Relaxed structures: Fm-3m Li2Se(111) on F-43m CdS(111)B

4 cells of Li2Se(111) on 4 of CdS(111)B, with [1-10] along [10-1]; the film is strained by −1.5% and −1.5% in the plane and +0.7% along its normal. The learned potential PET-MAD placed the film on the substrate, for up to three pairs of terminations. DFT then relaxed up to 6 Å on each side of the interface, with the rest of the substrate held and the rest of the film rigid, and the same atoms of each slab alone.

The interface (28 Cd, 48 Li, 28 S and 24 Se atoms), relaxed in r2SCAN+rVV10:
128
Lattice="8.2902 0 0 4.1451 7.1795 0 0 0 56" pbc="T T F"
Cd 8.303 2.574 7.1
Cd 6.391 5.914 7.099
Cd 10.241 5.922 7.102
S 0.025 0.014 7.23
S 4.167 0.237 7.197
S 2.272 3.5 7.19
S 6.047 3.499 7.186
Cd 4.156 0.038 9.726
Cd 2.108 3.583 9.719
Cd 6.196 3.582 9.716
Cd 0.013 0.009 9.801
S 2.083 1.206 10.616
S 6.23 1.205 10.615
S 4.154 4.795 10.615
S 8.297 4.792 10.574
Cd 2.072 1.197 13.134
Cd 6.218 1.197 13.134
Cd 4.145 4.786 13.134
Cd 8.29 4.786 13.134
S 4.145 2.393 13.98
S 8.29 2.393 13.98
S 6.218 5.983 13.98
S 10.363 5.983 13.98
Cd 4.145 2.393 16.519
Cd 8.29 2.393 16.519
Cd 6.218 5.983 16.519
Cd 10.363 5.983 16.519
S 0 0 17.365
S 4.145 0 17.365
S 2.073 3.59 17.365
S 6.218 3.59 17.365
Cd 0 0 19.903
Cd 4.145 0 19.903
Cd 2.073 3.59 19.903
Cd 6.218 3.59 19.903
S 2.072 1.197 20.749
S 6.218 1.197 20.749
S 4.145 4.786 20.749
S 8.29 4.786 20.749
Cd 2.072 1.197 23.288
Cd 6.218 1.197 23.288
Cd 4.145 4.786 23.288
Cd 8.29 4.786 23.288
S 8.289 2.396 24.073
S 6.219 5.98 24.074
S 10.358 5.98 24.074
S 4.143 2.392 24.218
Cd 8.291 2.314 26.588
Cd 6.15 6.019 26.589
Cd 10.423 6.016 26.589
Cd 4.145 2.392 26.791
S 6.297 3.633 27.534
S 10.279 3.632 27.533
S 8.286 7.084 27.532
S 12.431 7.175 27.479
Cd 8.28 4.782 29.087
Li 12.428 7.174 29.827
Li 4.132 0.253 29.938
Li 5.985 3.449 29.94
Li 2.285 3.453 29.941
Se 10.293 5.941 30.846
Se 8.279 2.452 30.851
Se 6.265 5.941 30.85
Se 4.133 2.385 31.067
Li 2.055 1.185 31.793
Li 6.207 1.185 31.794
Li 4.134 4.781 31.792
Li 8.277 4.778 31.937
Li 8.277 2.398 33.501
Li 6.216 5.969 33.501
Li 10.341 5.968 33.5
Li 4.133 2.385 33.564
Se 2.046 1.181 34.386
Se 6.217 1.18 34.386
Se 4.132 4.793 34.386
Se 8.277 4.778 34.427
Li 6.204 3.581 35.274
Li 10.349 3.581 35.274
Li 8.276 7.17 35.274
Li 12.421 7.17 35.274
Li 2.058 1.187 36.996
Li 6.204 1.187 36.996
Li 4.131 4.777 36.996
Li 8.276 4.777 36.996
Se 6.204 3.581 37.865
Se 10.348 3.581 37.865
Se 8.276 7.17 37.865
Se 12.421 7.17 37.865
Li 4.131 2.384 38.735
Li 8.276 2.384 38.735
Li 6.204 5.974 38.735
Li 10.349 5.974 38.735
Li 6.204 3.581 40.457
Li 10.349 3.581 40.457
Li 8.276 7.17 40.457
Li 12.421 7.17 40.457
Se 4.131 2.384 41.326
Se 8.276 2.384 41.326
Se 6.204 5.974 41.326
Se 10.348 5.974 41.326
Li 2.058 1.187 42.195
Li 6.204 1.187 42.195
Li 4.131 4.777 42.195
Li 8.276 4.777 42.195
Li 4.131 2.384 43.917
Li 8.276 2.384 43.917
Li 6.204 5.974 43.917
Li 10.349 5.974 43.917
Se 2.056 1.186 44.767
Se 6.201 1.186 44.767
Se 4.129 4.776 44.767
Se 8.274 4.776 44.767
Li 6.203 3.579 45.651
Li 10.348 3.579 45.651
Li 8.275 7.168 45.651
Li 12.421 7.168 45.651
Li 2.063 1.191 47.339
Li 6.208 1.191 47.339
Li 4.135 4.781 47.339
Li 8.28 4.781 47.339
Se 6.205 3.58 48.251
Se 10.35 3.58 48.251
Se 8.277 7.17 48.251
Se 12.422 7.17 48.251
Li 4.133 2.385 48.957
Li 8.278 2.385 48.957
Li 6.205 5.975 48.957
Li 10.351 5.975 48.957

The strained slab of Fm-3m Li2Se(111) alone (48 Li and 24 Se atoms), relaxed in r2SCAN+rVV10:
72
Lattice="8.2902 0 0 4.1451 7.1795 0 0 0 32" pbc="T T F"
Li 6.205 3.582 6.644
Li 10.35 3.582 6.644
Li 8.278 7.172 6.644
Li 12.423 7.172 6.648
Se 4.133 2.385 7.347
Se 8.278 2.387 7.346
Se 6.207 5.975 7.346
Se 10.35 5.975 7.346
Li 2.063 1.19 8.256
Li 6.206 1.19 8.255
Li 4.135 4.778 8.255
Li 8.28 4.779 8.255
Li 4.133 2.386 9.936
Li 8.278 2.386 9.938
Li 6.205 5.976 9.938
Li 10.35 5.976 9.938
Se 2.06 1.189 10.822
Se 6.205 1.189 10.822
Se 4.133 4.779 10.822
Se 8.278 4.779 10.822
Li 6.206 3.583 11.673
Li 10.351 3.583 11.673
Li 8.278 7.173 11.673
Li 12.424 7.173 11.673
Li 2.061 1.19 13.395
Li 6.206 1.19 13.395
Li 4.133 4.779 13.395
Li 8.278 4.779 13.395
Se 6.206 3.583 14.264
Se 10.351 3.583 14.264
Se 8.278 7.172 14.264
Se 12.424 7.172 14.264
Li 4.133 2.386 15.133
Li 8.278 2.386 15.133
Li 6.206 5.976 15.133
Li 10.351 5.976 15.133
Li 6.206 3.583 16.855
Li 10.351 3.583 16.855
Li 8.278 7.173 16.855
Li 12.424 7.173 16.855
Se 4.133 2.386 17.725
Se 8.278 2.386 17.725
Se 6.206 5.976 17.725
Se 10.351 5.976 17.725
Li 2.061 1.19 18.594
Li 6.206 1.19 18.594
Li 4.133 4.779 18.594
Li 8.278 4.779 18.594
Li 4.133 2.386 20.316
Li 8.278 2.386 20.316
Li 6.206 5.976 20.316
Li 10.351 5.976 20.316
Se 2.059 1.189 21.166
Se 6.204 1.189 21.166
Se 4.131 4.778 21.166
Se 8.276 4.778 21.166
Li 6.205 3.581 22.05
Li 10.35 3.581 22.05
Li 8.278 7.171 22.05
Li 12.423 7.171 22.05
Li 2.065 1.194 23.737
Li 6.21 1.194 23.737
Li 4.138 4.783 23.737
Li 8.283 4.783 23.737
Se 6.207 3.583 24.649
Se 10.352 3.583 24.649
Se 8.28 7.172 24.649
Se 12.425 7.172 24.649
Li 4.135 2.387 25.356
Li 8.28 2.387 25.356
Li 6.208 5.977 25.356
Li 10.353 5.977 25.356

The interface (28 Cd, 48 Li, 28 S and 24 Se atoms), relaxed in r2SCAN+rVV10:
128
Lattice="8.2902 0 0 4.1451 7.1795 0 0 0 57.6" pbc="T T F"
S 10.378 5.998 6.719
Cd 10.381 3.837 8.214
Cd 8.52 7.063 8.196
Cd 12.243 7.073 8.18
S 2.08 1.205 8.804
Cd 6.222 3.586 9.202
S 6.234 1.19 9.376
S 4.164 4.809 9.401
S 8.297 4.798 9.375
Cd 2.069 1.193 11.49
Cd 6.217 1.194 11.889
Cd 4.143 4.784 11.907
Cd 8.292 4.792 11.89
S 4.145 2.393 12.637
S 8.29 2.393 12.637
S 6.218 5.983 12.637
S 10.363 5.983 12.637
Cd 4.145 2.393 15.176
Cd 8.29 2.393 15.176
Cd 6.218 5.983 15.176
Cd 10.363 5.983 15.176
S 0 0 16.022
S 4.145 0 16.022
S 2.073 3.59 16.022
S 6.218 3.59 16.022
Cd 0 0 18.56
Cd 4.145 0 18.56
Cd 2.073 3.59 18.56
Cd 6.218 3.59 18.56
S 2.072 1.197 19.406
S 6.218 1.197 19.406
S 4.145 4.786 19.406
S 8.29 4.786 19.406
Cd 2.072 1.197 21.944
Cd 6.218 1.197 21.944
Cd 4.145 4.786 21.944
Cd 8.29 4.786 21.944
S 4.145 2.393 22.791
S 8.29 2.393 22.791
S 6.218 5.983 22.791
S 10.363 5.983 22.791
Cd 4.115 2.372 25.328
Cd 8.289 2.373 25.328
Cd 6.206 5.979 25.328
Cd 10.352 5.97 25.328
S 6.2 3.571 26.054
S 2.055 3.56 26.218
S 4.148 7.173 26.218
S 8.261 7.171 26.214
Cd 6.182 3.554 28.571
Cd 10.329 3.957 28.747
Cd 8.603 6.952 28.738
Cd 12.066 6.952 28.735
S 6.19 1.266 29.582
S 4.203 4.704 29.58
S 8.162 4.706 29.576
Li 6.169 1.174 32.045
Li 4.123 4.72 32.043
Li 8.214 4.72 32.041
Li 2.022 1.142 32.252
Se 10.312 3.528 32.797
Se 8.233 7.13 32.802
Se 12.391 7.129 32.805
Se 6.168 3.537 32.882
Li 4.115 2.351 33.74
Li 8.216 2.35 33.74
Li 6.165 5.903 33.742
Li 10.31 5.927 33.697
Li 6.165 3.533 35.443
Li 10.31 3.528 35.418
Li 8.233 7.126 35.419
Li 12.387 7.126 35.421
Se 4.088 2.334 36.321
Se 8.24 2.334 36.321
Se 6.164 5.93 36.321
Se 10.309 5.925 36.295
Li 2.017 1.139 37.186
Li 6.162 1.139 37.186
Li 4.09 4.728 37.186
Li 8.235 4.728 37.186
Li 4.09 2.335 38.908
Li 8.235 2.335 38.908
Li 6.162 5.925 38.908
Li 10.308 5.925 38.908
Se 2.017 1.139 39.777
Se 6.162 1.139 39.777
Se 4.09 4.728 39.777
Se 8.235 4.728 39.777
Li 6.163 3.532 40.647
Li 10.307 3.532 40.647
Li 8.235 7.121 40.647
Li 12.38 7.121 40.647
Li 2.017 1.139 42.368
Li 6.162 1.139 42.368
Li 4.09 4.728 42.368
Li 8.235 4.728 42.368
Se 6.162 3.532 43.238
Se 10.307 3.532 43.238
Se 8.235 7.121 43.238
Se 12.38 7.121 43.238
Li 4.09 2.335 44.107
Li 8.235 2.335 44.107
Li 6.162 5.925 44.107
Li 10.307 5.925 44.107
Li 6.163 3.532 45.829
Li 10.308 3.532 45.829
Li 8.235 7.122 45.829
Li 12.38 7.122 45.829
Se 4.088 2.334 46.679
Se 8.233 2.334 46.679
Se 6.16 5.924 46.679
Se 10.305 5.924 46.679
Li 2.017 1.137 47.563
Li 6.162 1.137 47.563
Li 4.089 4.726 47.563
Li 8.234 4.726 47.563
Li 4.094 2.339 49.25
Li 8.239 2.339 49.25
Li 6.167 5.929 49.25
Li 10.312 5.929 49.25
Se 2.019 1.138 50.162
Se 6.164 1.138 50.162
Se 4.091 4.728 50.162
Se 8.236 4.728 50.162
Li 6.164 3.533 50.869
Li 10.309 3.533 50.869
Li 8.237 7.122 50.869
Li 12.382 7.122 50.869
